Relaxed surfaces of Cu3BeSe4 (I-42m)

Miller indices refer to the conventional cell with roughly a = 5.4 Å, c = 10.8 Å. A slab's termination, or an adsorbate's site, needn't be the most stable one. Unless it was free, the lattice is the bulk crystal's, which may come from another functional.

A (102) slab (5 Be, 15 Cu and 20 Se atoms), relaxed in r2SCAN:
40
Lattice="5.3676 0 0 0 15.1979 0 0 0 21.9151" pbc="T T F"
Se 4.36 7.515 6.7
Se 3.771 14.907 6.964
Se 3.8 11.253 7.082
Se 3.93 3.864 7.265
Cu 3.034 1.788 7.641
Cu 3.01 5.985 7.725
Cu 3.035 9.101 7.67
Be 2.894 13.102 7.708
Cu 5.22 7.601 8.9
Cu 5.205 11.357 8.941
Cu 5.112 15.172 8.892
Se 1.171 1.907 9.042
Be 5.271 3.77 9.001
Se 1.202 5.594 9.105
Se 1.23 13.259 9.063
Se 1.32 9.513 9.163
Se 4.041 3.773 10.891
Se 3.953 7.687 10.936
Cu 2.646 13.325 10.949
Se 4.041 0.051 11.024
Cu 2.552 1.912 10.958
Cu 2.646 5.697 10.966
Be 2.628 9.511 10.958
Se 3.953 11.335 10.979
Se 1.32 9.509 12.752
Se 1.202 13.428 12.811
Be 5.271 0.053 12.914
Se 1.171 1.916 12.873
Se 1.23 5.762 12.852
Cu 5.112 3.85 13.023
Cu 5.205 7.664 12.975
Cu 5.22 11.421 13.015
Be 2.894 5.919 14.207
Cu 3.035 9.921 14.245
Cu 3.01 13.037 14.19
Cu 3.034 2.036 14.275
Se 3.93 15.157 14.65
Se 3.8 7.769 14.834
Se 3.771 4.114 14.952
Se 4.36 11.506 15.215
